Relaxed structures: amorphous As24Ge5Se66S5

A learned potential made each cell by melting and quenching, and DFT then relaxed it at 0 K.

A cell of the glass, with its volume free (24 As, 5 Ge, 5 S and 66 Se atoms), relaxed in r2SCAN+rVV10:
100
Lattice="14.3403 0 0 0 14.3403 0 0 0 14.3403" pbc="T T T"
Se 3.417 9.672 0.209
Se 10.244 7.283 0.536
As 11.04 3.671 0.755
Se 4.752 1.492 1.111
Ge 2.614 0.54 1.189
Se 2.413 12.512 1.223
Se 7.565 12.326 1.532
S 9.751 0.594 1.653
Se 13.01 2.627 1.673
Se 7.262 4.003 1.694
Se 5.106 6.979 1.776
S 13.179 13.375 1.803
Se 11.776 9.927 1.903
As 11.522 5.917 1.999
As 7.401 6.419 2.281
Ge 11.902 0.713 2.498
As 5.789 11.097 2.638
Se 1.42 8.829 2.919
As 9.165 3.359 2.99
Se 1.521 1.072 3.232
As 0.343 6.695 3.216
Ge 12.358 11.783 3.186
As 2.908 3.024 3.67
Se 9.015 9.896 3.783
Se 4.767 12.933 3.838
As 6.274 1.554 3.908
Se 10.169 5.454 3.862
Se 10.401 12.755 4.252
Se 12.838 7.804 4.395
Se 7.163 6.407 4.632
Se 4.783 6.111 4.746
Se 6.856 10.282 4.671
Se 11.581 0.453 4.812
Se 13.969 11.57 4.936
Se 6.725 13.747 4.894
Se 8.166 2.584 5.035
As 0.341 9.303 5.045
Se 1.759 6.076 5.1
Se 4.427 2.164 5.345
Se 1.263 3.793 5.301
As 10.357 9.764 5.842
Se 0.932 0.652 6.634
Se 4.776 5.433 6.992
Se 10.268 3.958 7.099
Se 9.393 8.005 7.209
Se 3.603 8.802 7.16
Se 13.148 5.607 7.298
Se 9.456 11.421 7.343
Se 5.124 12.016 7.348
Se 8.03 4.517 7.81
Se 8.774 0.718 7.938
As 5.561 7.558 7.857
Se 1.643 11.551 7.919
Se 13.788 2.218 8.056
Se 13.127 9.264 8.087
Se 12.529 13.121 8.223
Se 6.493 0.979 8.505
Se 0.671 5.718 8.72
As 3.742 10.622 8.714
As 0.204 0.007 8.784
Se 3.119 3.258 8.877
As 11.366 5.103 8.903
As 9.426 9.651 8.997
Se 6.01 13.172 9.245
As 0.116 10.621 9.558
As 0.923 3.492 9.894
Se 7.146 9.912 9.886
Se 9.761 0.756 10.043
Se 12.317 8.175 9.999
Se 12.364 3.32 10.077
Se 8.219 4.606 10.123
Se 4.997 6.823 10.099
Se 3.541 1.492 10.366
Se 1.519 8.836 10.529
As 11.941 12.31 10.457
S 8.867 6.68 10.571
S 9.763 12.991 10.705
As 14.324 7.071 10.815
Ge 6.945 7.826 10.987
Se 12.991 14.123 11.659
S 1.934 12.36 11.82
Se 5.059 2.35 11.889
Se 2.071 5.037 12.002
Se 5.352 12.898 12.79
Se 11.523 4.41 12.88
Se 10.03 9.853 12.898
As 11.657 6.837 13.01
Se 13.496 10.785 13.219
As 0.15 12.953 13.177
Se 3.11 7.719 13.254
Se 6.787 8.093 13.338
Ge 3.364 11.795 13.462
Se 1.734 1.695 13.621
Se 7.138 11.622 13.68
As 3.711 3.069 13.818
Se 0.582 4.978 13.846
As 5.109 6.443 13.752
Se 9.944 1.661 14.13
Se 13.932 7.089 14.07
As 11.281 11.302 14.172

A cell of the glass, with its volume free (24 As, 5 Ge, 5 S and 66 Se atoms), relaxed in r2SCAN+rVV10:
100
Lattice="14.3433 0 0 0 14.3433 0 0 0 14.3433" pbc="T T T"
Ge 12.617 11.083 0.406
S 5.264 4.77 0.494
As 3.412 3.49 0.796
Ge 1.131 9.986 0.865
Ge 7.809 14.014 0.886
Se 7.659 11.677 1.172
Se 12.402 3.958 1.416
Se 8.62 3.607 1.487
Se 13.362 9.22 1.695
Se 11.886 12.881 1.787
Se 7.617 7.189 1.887
As 10.682 2.405 2.107
Se 13.995 2.479 2.346
Se 2.412 5.08 2.292
Se 2.394 11.095 2.526
Se 1.153 13.098 2.732
Se 7.985 0.66 3.059
S 4.7 8.836 3.085
As 4.38 1.349 3.395
Se 10.331 8.714 3.443
As 6.981 8.971 3.405
Se 10.527 6.389 3.647
Se 13.376 12.615 3.599
As 1.074 3.795 3.814
As 8.12 5.82 3.829
As 5.884 12.363 4.106
Se 2.12 1.654 4.286
Se 5.41 3.356 4.309
Se 10.533 3.091 4.42
Se 8.171 13.086 4.388
Se 1.816 7.838 4.467
As 3.977 8.72 5.234
Se 4.666 14.14 5.243
Se 11.388 1.041 5.263
Se 13.168 6.002 5.331
Se 7.281 7.498 5.303
Se 11.672 9.334 5.322
As 0.897 9.899 5.325
S 2.986 10.704 5.791
As 6.731 2.266 6.031
Se 6.25 10.914 6.005
Se 0.882 13.706 6.633
Se 14.129 2.882 6.843
Se 7.939 4.24 6.784
As 3.359 3.702 7.027
Se 4.48 5.83 7.008
As 11.421 5.918 6.959
Se 9.993 0.681 7.094
As 0.34 5.254 7.073
Se 10.627 8.267 7.07
Se 0.334 8.819 7.422
Se 13.278 12.594 7.388
Se 5.081 2.181 7.817
As 5.213 12.187 7.866
As 6.277 5.019 8.388
Se 1.891 0.304 8.506
Se 7.413 12.996 8.496
Ge 14.109 10.733 8.649
S 10.7 2.042 8.686
Se 13.083 5.834 8.773
Se 7.388 7.096 8.878
As 0.621 2.344 9.029
S 3.887 8.96 9.008
Se 2.413 3.96 9.251
Se 5.61 10.29 9.33
As 12.177 0.789 9.883
Se 12.173 10.092 9.866
Se 1.508 11.558 10.011
Se 10.233 5.378 10.364
Se 10.588 13.403 10.462
Se 7.356 1.769 10.604
Se 1.237 7.635 10.611
Se 4.577 13.413 10.631
As 2.661 9.557 10.812
As 7.034 13.722 10.785
Se 8.009 6.003 10.863
Se 3.682 1.15 11.287
As 12.29 11.947 11.38
Se 11.253 7.196 11.476
Se 12.071 2.305 11.809
Se 4.967 7.006 11.871
As 5.012 4.688 12.573
As 0.312 7.901 12.818
Ge 7.924 1.755 12.906
Se 2.676 4.029 12.876
Se 2.459 14.239 12.955
Se 10.912 10.916 13.086
Se 14.019 5.613 13.177
Se 7.792 8.922 13.225
As 7.092 11.203 13.188
Se 12.968 0.727 13.3
Se 4.774 10.517 13.364
Se 8.75 3.919 13.508
Se 11.814 6.408 13.574
Se 0.31 11.53 13.583
Se 9.536 0.177 13.683
Se 0.849 1.257 13.919
As 5.513 8.27 13.889
Se 6.057 0.843 14.093
Se 2.284 8.137 14.283

A cell of the glass, with its volume free (24 As, 5 Ge, 5 S and 66 Se atoms), relaxed in r2SCAN+rVV10:
100
Lattice="14.3178 0 0 0 14.3178 0 0 0 14.3178" pbc="T T T"
Se 12.928 9.603 0.29
As 13.031 12.887 0.333
Se 9.522 7.64 0.412
Se 1.254 6.353 0.593
Se 13.327 1.298 0.84
Se 4.457 10.309 0.936
Se 0.994 12.494 0.907
Se 10.656 9.603 1.019
As 3.647 2.202 1.089
Se 11.003 1.596 1.208
Se 12.53 5.244 1.178
As 5.797 13.883 1.244
Se 5.722 3.351 1.311
Se 3.306 6.82 1.535
As 8.001 10.989 1.645
Se 9.305 13.05 1.645
Se 8.834 4.439 2.202
Ge 11.091 3.742 2.288
As 5.696 11.706 2.443
Se 4.039 0.435 2.678
Se 2.267 3.466 2.722
As 9.504 6.746 2.666
As 13.871 5.261 3.203
Ge 0.514 12.41 3.224
Se 7.328 7.51 3.265
Se 3.435 5.305 3.437
As 1.985 9.275 3.434
Se 12.645 11.529 3.684
Se 13.268 7.554 3.791
Se 7.236 14.162 4.004
Se 0.176 0.293 4.087
Se 4.255 8.767 4.145
As 9.274 12.932 4.055
S 2.2 11.422 4.266
Se 12.222 3.808 4.364
Se 10.534 0.528 4.756
Ge 12.515 13.582 4.923
Se 0.769 8.109 5.173
Se 5.712 3.062 5.255
Se 10.175 8.118 5.561
As 7.775 7.788 5.673
Se 9.005 4.817 5.759
Se 7.47 10.254 5.924
As 4.683 1.044 6.097
Se 0.546 3.861 6.238
Se 6.514 13.81 6.236
As 9.84 10.407 6.32
Se 4.246 8.549 6.491
As 7.699 2.92 6.573
S 4.918 6.498 6.996
S 12.572 13.143 7.091
As 0.401 12.411 7.159
Se 2.594 3.47 7.336
Se 1.358 0.333 7.47
Se 12.166 5.813 7.479
Se 9.363 4.924 8.196
As 13.693 4.12 8.327
Se 3.39 5.469 8.26
Se 3.674 11.779 8.448
Se 4.89 1.223 8.51
Se 12.075 2.339 8.479
Se 7.037 4.192 8.503
Se 10.092 9.624 8.589
Ge 3.07 14.058 9.005
Se 12.531 7.236 9.333
Se 14.186 11.539 9.319
Se 2.16 8.466 9.392
Se 9.341 0.423 9.492
Se 13.524 1.006 9.809
Ge 2.048 10.786 9.864
As 10.618 11.511 9.972
Se 8.453 12.619 10.035
Se 7.07 9.639 10.088
S 6.277 6.248 10.999
As 8.335 2.023 11.092
As 12.329 5.647 11.09
Se 9.884 5.225 11.189
Se 7.933 7.719 11.184
Se 2.501 14.278 11.2
Se 1.544 5.759 11.32
Se 5.17 10.297 11.413
As 3.088 7.687 11.493
As 12.18 0.711 11.825
As 5.421 0.35 11.903
Se 10.439 10.018 11.905
Se 4.603 2.654 12.066
As 12.747 9.378 12.142
Se 2.284 11.227 12.199
Se 10.145 3.141 12.296
Se 13.465 12.98 12.334
S 12.554 7.157 12.729
Se 7.71 0.673 12.954
Se 13.743 2.13 13.009
Se 5.398 5.954 13.023
Se 1.723 9.04 13.021
As 6.363 3.713 13.307
Se 1.874 4.669 13.355
As 6.083 9.517 13.554
Se 7.614 11.313 13.632
Se 4.381 13.47 13.7

A cell of the glass, with its volume free (24 As, 5 Ge, 5 S and 66 Se atoms), relaxed in r2SCAN+rVV10:
100
Lattice="14.4347 0 0 0 14.4347 0 0 0 14.4347" pbc="T T T"
Se 8.686 11.738 0.122
Se 12.589 12.384 0.131
Se 3.873 8.571 0.22
Se 12.976 4.21 0.286
As 3.351 6.201 0.258
S 7.191 8.069 0.947
Se 6.563 11.52 1.111
Se 14.306 7.624 1.236
Se 4.228 14.301 1.236
Se 0.579 0.83 1.461
Se 0.478 9.878 1.491
As 12.621 10.62 1.822
As 6.557 5.268 1.975
As 8.979 9.059 1.973
As 5.31 8.588 2.144
As 6.292 13.621 2.306
Se 12.96 0.96 2.576
Se 6.081 3.087 2.949
Se 10.187 7.18 2.854
Se 3.476 11.536 2.875
Se 4.678 6.38 3.021
Se 0.926 3.623 3.084
Se 13.684 6.896 3.365
Se 9.798 13.834 3.505
Se 11.536 3.705 3.573
Se 8.259 2.698 3.735
Se 13.159 11.88 3.774
Se 8.064 9.595 4.147
Se 1.064 5.668 4.233
Se 5.008 12.828 4.191
As 13.52 2.55 4.324
Se 2.893 9.739 4.311
As 10.966 12.038 4.737
Se 3.884 1.929 5.111
As 9.309 7.709 5.056
Se 1.263 14.383 5.132
Se 7.371 6.218 5.259
Se 10.913 4.9 5.532
As 4.767 8.725 5.498
Ge 8.596 4.234 5.579
As 9.76 0.468 5.663
Se 4.489 4.037 6.038
Se 7.841 13.474 6.285
Se 0.477 12.531 6.391
S 3.202 7.443 6.548
Se 11.64 13.593 6.456
As 2.375 1.224 6.847
Se 14.336 3.935 7.036
Se 14.204 8.17 7.148
Se 4.929 10.569 7.107
As 1.964 9.147 7.419
Se 8.39 9.702 7.4
Se 3.8 13.77 7.517
As 6.369 2.04 7.567
Se 8.396 3.356 7.795
Se 13.081 2.306 8.164
As 1.972 12.421 8.307
Se 4.694 3.497 8.454
Se 13.381 9.879 8.545
Se 7.974 13.31 8.589
Se 0.917 5.318 8.705
Se 5.943 7.339 8.799
As 6.386 9.74 8.786
Se 9.668 8.389 8.899
As 11.353 3.733 9.02
Se 6.603 0.649 9.608
Se 0.838 14.099 9.593
Se 2.346 8.529 9.761
Se 1.899 3.732 10.145
Ge 7.889 7.337 10.143
Se 10.405 1.856 10.261
Ge 0.267 9.357 10.511
Se 4.379 12.425 10.541
As 2.988 0.132 10.609
S 12.435 4.587 10.85
S 8.78 5.491 11.025
As 7.266 2.788 11.153
Se 5 2.952 11.277
As 11.356 8.073 11.436
Se 11.23 10.467 11.575
Se 13.722 7.631 11.824
Ge 11.77 2.777 11.948
Se 0.441 11.258 11.909
As 1.084 4.838 12.157
Se 7.426 8.404 12.195
Se 2.922 6.419 12.315
Se 13.468 1.183 12.383
Se 8.477 13.007 12.6
Se 4.612 11.702 12.757
Se 2.381 14.354 12.901
As 8.527 6.456 13.127
As 13.013 10.434 13.203
As 4.741 14.076 13.327
Se 9.422 0.583 13.368
Se 7.576 2.057 13.478
Se 10.756 7.311 13.648
S 1.945 3.388 13.667
Se 10.858 3.397 14.064
Ge 0 2.388 14.175
Se 5.459 5.059 14.251

A cell of the glass, with its volume free (24 As, 5 Ge, 5 S and 66 Se atoms), relaxed in r2SCAN+rVV10:
100
Lattice="14.2975 0 0 0 14.2975 0 0 0 14.2975" pbc="T T T"
Se 9.726 10.418 0.214
Se 5.611 10.036 0.289
Se 8.515 2.039 0.421
Se 2.873 5.704 0.48
Se 1.498 3.785 0.826
Se 0.391 8.635 0.845
Se 6.624 0.808 1.023
As 4.634 2.267 1.138
As 9.73 12.64 1.227
Se 12.033 3.709 1.405
As 13.753 6.441 1.412
As 5.314 7.898 1.419
Ge 7.699 10.134 1.416
Se 2.458 11.108 1.651
As 12.993 11 2.044
Se 11.485 7.099 2.091
Se 0.634 12.548 2.05
Se 3.648 0.312 2.245
Se 11.712 1.572 2.285
Se 7.429 8.08 2.569
Se 5.981 3.428 2.743
Se 7.843 12.104 2.698
Se 11.405 12.555 2.99
Ge 0.814 8.661 3.188
Se 8.983 4.695 3.332
As 11.36 5.048 3.347
Se 13.724 1.024 3.47
Se 4.932 5.397 3.505
Se 0.591 6.329 3.589
Se 2.891 9.785 3.56
Se 2.074 3.274 4.13
As 2.388 0.906 4.186
As 9.118 2.41 4.224
Se 13.46 10.034 4.223
As 6.045 0.696 4.825
As 14.027 3.032 4.824
Se 10.193 7.887 5.376
As 5.164 11.774 5.356
Se 10.872 2.676 5.842
As 4.836 4.762 5.845
Se 7.377 2.393 5.913
Se 3.948 0.737 6.01
Se 6.182 9.651 5.958
Se 3.042 6.338 6.096
As 12.493 7.527 6.084
Se 12.371 13.393 6.205
Se 6.855 13.258 6.268
Se 6.767 6.053 6.66
As 10.121 4.813 6.768
As 0.22 0.002 6.892
Se 9.517 11.482 6.919
S 14.181 2.24 6.961
Se 3.603 11.56 7.204
Ge 10.128 9.238 7.331
Se 12.315 5.477 7.444
Se 1.532 9.077 7.533
Se 12.439 9.291 7.8
As 4.998 9.743 8.065
As 11.319 12.484 8.175
Se 10.117 0.299 8.491
S 5.838 2.805 8.548
As 3.015 6.535 8.532
S 0.843 7.183 8.494
Ge 7.086 4.68 8.567
Se 9.353 4.197 9
Se 8.899 8.119 9.039
Se 6.603 11.167 9.197
Se 2.504 4.278 9.251
Se 0.338 14.025 9.321
Se 1.233 10.549 9.464
Se 8.175 14.072 9.679
Ge 4.696 3.903 10.131
Se 4.556 13.909 10.063
Se 13.588 1.562 10.342
S 6.037 5.674 10.318
Se 9.653 9.661 10.629
As 3.057 1.241 10.962
Se 11.817 8.779 11.06
As 0.735 9.03 11.234
As 11.737 0.342 11.369
Se 5.957 10.733 11.411
As 3.865 12.011 11.415
Se 2.939 8.319 11.989
Se 8.616 13.895 12
Se 4.628 2.695 12.138
As 8.565 1.975 12.284
Se 10.983 2.433 12.275
Se 0.186 5.694 12.319
As 2.588 5.936 12.327
Se 10.994 5.792 12.426
Se 0.686 11.189 12.381
Se 12.619 11.557 12.771
Se 2.107 0.088 12.869
Se 0.668 3.468 12.905
Se 7.805 7.332 12.996
S 11.757 7.819 13.036
Se 12.63 13.784 13.489
Se 3.928 13.096 13.569
Se 9.178 5.545 13.807
Se 5.831 6.384 13.849

A cell of the glass, with its volume free (24 As, 5 Ge, 5 S and 66 Se atoms), relaxed in r2SCAN+rVV10:
100
Lattice="14.3752 0 0 0 14.3752 0 0 0 14.3752" pbc="T T T"
Se 1.684 7.504 0.242
Se 5.814 10.829 0.798
As 6.709 7.202 0.925
As 2.529 1.21 1.014
S 13.416 9.992 0.952
As 9.485 1.591 1.086
S 6.964 4.889 1.095
Se 10.168 3.902 1.252
Se 9.819 10.639 1.323
Se 1.024 10.801 1.503
S 0.47 0.389 1.567
As 12.519 3.651 1.83
As 9.859 8.293 1.829
Se 11.456 0.527 1.906
Se 12.714 6.066 2.074
As 1.487 8.583 2.404
As 6.747 2.06 2.724
Se 5.789 14.174 2.668
Se 1.347 3.744 2.757
Se 3.856 8.635 2.905
Se 11.413 11.495 2.878
Se 7.739 7.858 3.025
Se 10.574 13.506 3.648
Se 2.508 5.56 3.722
Se 4.937 2.949 4.109
Se 2.264 0.097 4.225
S 8.377 1.774 4.335
Se 12.259 3.569 4.254
Ge 4.568 0.642 4.527
Ge 1.216 2.216 4.614
Se 7.248 5.141 4.678
Se 14.079 9.916 4.653
Se 3.275 11.567 4.722
Se 13.308 1.553 4.762
As 9.592 5.677 4.948
As 3.408 9.205 5.231
Se 10.618 9.087 5.278
Se 13.873 12.176 5.359
As 7.604 13.607 5.402
Se 5.739 8.821 5.723
As 1.245 5.415 5.792
As 7.597 3.166 6.023
Se 7.971 11.103 6.003
Se 12.853 8.582 6.092
Ge 1.644 12.092 6.383
Se 2.082 3.249 6.538
Se 5.564 14.226 6.523
Se 9.504 7.487 6.561
Se 9.775 3.973 6.668
Se 10.048 12.03 6.748
Se 2.675 6.577 7.335
Se 8.999 14.132 7.313
Se 2.055 13.976 7.759
Se 6.468 6.319 8.057
As 5.659 8.619 8.139
Se 1.659 10.431 8.088
As 13.064 1.143 8.62
Se 7.771 9.72 8.581
Se 0.847 7.157 8.694
Se 12.916 13.122 8.739
Se 4.728 11.751 9.189
Se 12.654 4.955 9.549
As 2.402 12.256 9.5
As 0.66 4.908 9.65
Se 9.204 4.989 9.788
Se 11.035 1.686 9.859
Se 11.098 10.415 9.882
Se 5.226 0.979 9.983
As 7.177 6.218 10.334
As 11.102 12.81 10.288
Se 0.08 1.774 10.527
Se 4.189 4.023 10.645
Se 7.871 8.5 10.673
Se 7.77 13.124 10.775
As 5.379 13.182 11.019
Se 3.554 7.806 11.078
As 12.492 3.121 11.176
Se 13.841 9.049 11.686
As 3.855 1.876 11.786
Se 9.713 4.583 12.043
Se 0.736 5.403 12.019
Ge 3.105 5.618 12.051
As 11.73 10.153 12.197
Se 8.461 2.56 12.291
Se 5.222 8.881 12.284
Se 8.141 11.52 12.437
Se 12.222 12.512 12.434
Se 1.134 13.243 12.917
Se 9.975 1.021 13.166
As 5.987 4.358 13.477
S 1.451 2.401 13.737
As 14.249 0.772 13.779
Se 5.306 2.027 13.797
Se 3.986 10.355 13.826
Ge 13.965 8.295 13.915
Se 3.206 13.71 13.954
Se 8.712 7.899 14.098
Se 3.916 5.34 14.236
Se 12.191 6.721 14.238
Se 7.047 12.611 14.249
